Relaxed surfaces of Y4C5 (Pbam)

Miller indices refer to the conventional cell with roughly a = 6.6 Å, b = 12.0 Å, c = 3.7 Å. A slab's termination, or an adsorbate's site, needn't be the most stable one. Unless it was free, the lattice is the bulk crystal's, which may come from another functional.

A (110) slab with O added as an adsorbate (C40OY32), relaxed in RPBE with the first 48 atoms held:
73
Lattice="7.4107 0 0 0 13.7671 0 0 0 26.3192" pbc="T T F"
C 1.853 12.1 6.708
C 5.558 12.1 6.708
C 1.853 13.376 6.767
C 5.558 13.376 6.767
Y 0 4.973 7.364
Y 3.705 4.973 7.364
Y 1.853 9.711 7.426
Y 5.558 9.711 7.426
C 1.853 7.303 7.774
C 5.558 7.303 7.774
Y 1.853 1.888 7.854
Y 5.558 1.888 7.854
C 1.853 6.118 8.396
C 5.558 6.118 8.396
Y 0 12.511 8.478
Y 3.705 12.511 8.478
C 0 3.232 8.912
C 3.705 3.232 8.912
C 0 10.126 8.955
C 3.705 10.126 8.955
Y 0 7.67 9.547
Y 3.705 7.67 9.547
C 1.853 0.284 9.588
C 5.558 0.284 9.588
Y 1.853 4.419 10.182
Y 5.558 4.419 10.182
C 1.853 12.983 10.409
C 5.558 12.983 10.409
Y 1.853 10.436 10.686
Y 5.558 10.436 10.686
Y 0 1.46 10.758
Y 3.705 1.46 10.758
C 1.853 8.06 11.212
C 5.558 8.06 11.212
C 1.853 6.761 11.527
C 5.558 6.761 11.527
C 1.853 2.91 12.292
C 5.558 2.91 12.292
C 1.853 1.611 12.608
C 5.558 1.611 12.608
Y 0 8.211 13.061
Y 3.705 8.211 13.061
Y 1.853 13.003 13.133
Y 5.558 13.003 13.133
C 1.853 10.455 13.41
C 5.558 10.455 13.41
Y 1.853 5.252 13.637
Y 5.558 5.252 13.637
C 1.853 9.394 14.219
C 5.558 9.381 14.225
Y 0.003 1.992 14.269
Y 3.702 1.992 14.268
C 3.708 6.464 14.857
C 7.407 6.464 14.857
C 3.708 13.315 14.871
C 7.408 13.316 14.872
Y 3.716 10.921 15.346
Y 7.4 10.921 15.346
C 1.853 3.528 15.376
C 5.558 3.561 15.493
Y 5.559 7.799 15.924
C 1.854 2.359 16.027
Y 1.853 7.694 16.045
C 5.558 2.4 16.107
Y 1.853 13.716 16.395
Y 5.558 13.703 16.396
Y 0.147 4.8 16.548
Y 3.559 4.8 16.548
C 1.854 10.037 17.049
C 5.559 10.046 17.069
C 1.852 11.313 17.1
C 5.558 11.324 17.119
O 1.853 5.858 17.411

A (110) slab with CO added as an adsorbate (C41OY32), relaxed in RPBE with the first 48 atoms held:
74
Lattice="7.4107 0 0 0 13.7671 0 0 0 26.3192" pbc="T T F"
C 1.853 12.1 6.708
C 5.558 12.1 6.708
C 1.853 13.376 6.767
C 5.558 13.376 6.767
Y 0 4.973 7.364
Y 3.705 4.973 7.364
Y 1.853 9.711 7.426
Y 5.558 9.711 7.426
C 1.853 7.303 7.774
C 5.558 7.303 7.774
Y 1.853 1.888 7.854
Y 5.558 1.888 7.854
C 1.853 6.118 8.396
C 5.558 6.118 8.396
Y 0 12.511 8.478
Y 3.705 12.511 8.478
C 0 3.232 8.912
C 3.705 3.232 8.912
C 0 10.126 8.955
C 3.705 10.126 8.955
Y 0 7.67 9.547
Y 3.705 7.67 9.547
C 1.853 0.284 9.588
C 5.558 0.284 9.588
Y 1.853 4.419 10.182
Y 5.558 4.419 10.182
C 1.853 12.983 10.409
C 5.558 12.983 10.409
Y 1.853 10.436 10.686
Y 5.558 10.436 10.686
Y 0 1.46 10.758
Y 3.705 1.46 10.758
C 1.853 8.06 11.212
C 5.558 8.06 11.212
C 1.853 6.761 11.527
C 5.558 6.761 11.527
C 1.853 2.91 12.292
C 5.558 2.91 12.292
C 1.853 1.611 12.608
C 5.558 1.611 12.608
Y 0 8.211 13.061
Y 3.705 8.211 13.061
Y 1.853 13.003 13.133
Y 5.558 13.003 13.133
C 1.853 10.455 13.41
C 5.558 10.455 13.41
Y 1.853 5.252 13.637
Y 5.558 5.252 13.637
C 1.84 9.392 14.214
C 5.552 9.384 14.223
Y 3.696 2 14.252
Y 7.41 2.002 14.26
C 3.718 6.459 14.808
C 7.376 6.47 14.787
C 3.704 13.317 14.874
C 7.407 13.322 14.879
C 1.858 3.517 15.327
Y 3.713 10.936 15.348
Y 7.405 10.936 15.351
C 5.534 3.544 15.466
Y 5.566 7.776 15.937
C 1.851 2.383 16.023
Y 1.867 7.749 16.026
C 5.539 2.397 16.107
Y 1.852 13.739 16.395
Y 5.553 13.709 16.4
Y 0.124 4.728 16.523
Y 3.59 4.736 16.532
C 5.566 10.044 17.044
C 1.857 10.087 17.039
C 5.557 11.321 17.102
C 1.857 11.361 17.109
C 1.749 5.854 17.628
O 2.844 6.496 17.937

A (110) slab with CO added as an adsorbate (C41OY32), relaxed in RPBE with the first 48 atoms held:
74
Lattice="7.4107 0 0 0 13.7671 0 0 0 26.3192" pbc="T T F"
C 1.853 12.1 6.708
C 5.558 12.1 6.708
C 1.853 13.376 6.767
C 5.558 13.376 6.767
Y 0 4.973 7.364
Y 3.705 4.973 7.364
Y 1.853 9.711 7.426
Y 5.558 9.711 7.426
C 1.853 7.303 7.774
C 5.558 7.303 7.774
Y 1.853 1.888 7.854
Y 5.558 1.888 7.854
C 1.853 6.118 8.396
C 5.558 6.118 8.396
Y 0 12.511 8.478
Y 3.705 12.511 8.478
C 0 3.232 8.912
C 3.705 3.232 8.912
C 0 10.126 8.955
C 3.705 10.126 8.955
Y 0 7.67 9.547
Y 3.705 7.67 9.547
C 1.853 0.284 9.588
C 5.558 0.284 9.588
Y 1.853 4.419 10.182
Y 5.558 4.419 10.182
C 1.853 12.983 10.409
C 5.558 12.983 10.409
Y 1.853 10.436 10.686
Y 5.558 10.436 10.686
Y 0 1.46 10.758
Y 3.705 1.46 10.758
C 1.853 8.06 11.212
C 5.558 8.06 11.212
C 1.853 6.761 11.527
C 5.558 6.761 11.527
C 1.853 2.91 12.292
C 5.558 2.91 12.292
C 1.853 1.611 12.608
C 5.558 1.611 12.608
Y 0 8.211 13.061
Y 3.705 8.211 13.061
Y 1.853 13.003 13.133
Y 5.558 13.003 13.133
C 1.853 10.455 13.41
C 5.558 10.455 13.41
Y 1.853 5.252 13.637
Y 5.558 5.252 13.637
C 1.853 9.401 14.235
C 5.576 9.4 14.237
Y 0.001 1.987 14.255
Y 3.703 2.009 14.263
C 0.017 6.389 14.761
C 3.705 6.454 14.93
C 0.002 13.321 14.869
C 3.709 13.309 14.873
C 1.887 3.55 15.38
C 5.46 3.556 15.396
Y 0.014 10.931 15.383
Y 3.714 10.935 15.357
Y 1.812 7.8 16.008
Y 5.685 7.76 16.049
C 1.858 2.393 16.054
C 5.553 2.399 16.057
Y 1.861 13.746 16.395
Y 5.556 13.74 16.395
Y 7.379 4.571 16.454
Y 3.643 4.75 16.47
C 1.915 10.104 17.069
C 5.537 10.09 17.065
C 1.864 11.378 17.132
C 5.562 11.365 17.124
C 0.007 6.792 17.342
O 1.118 6.173 17.714
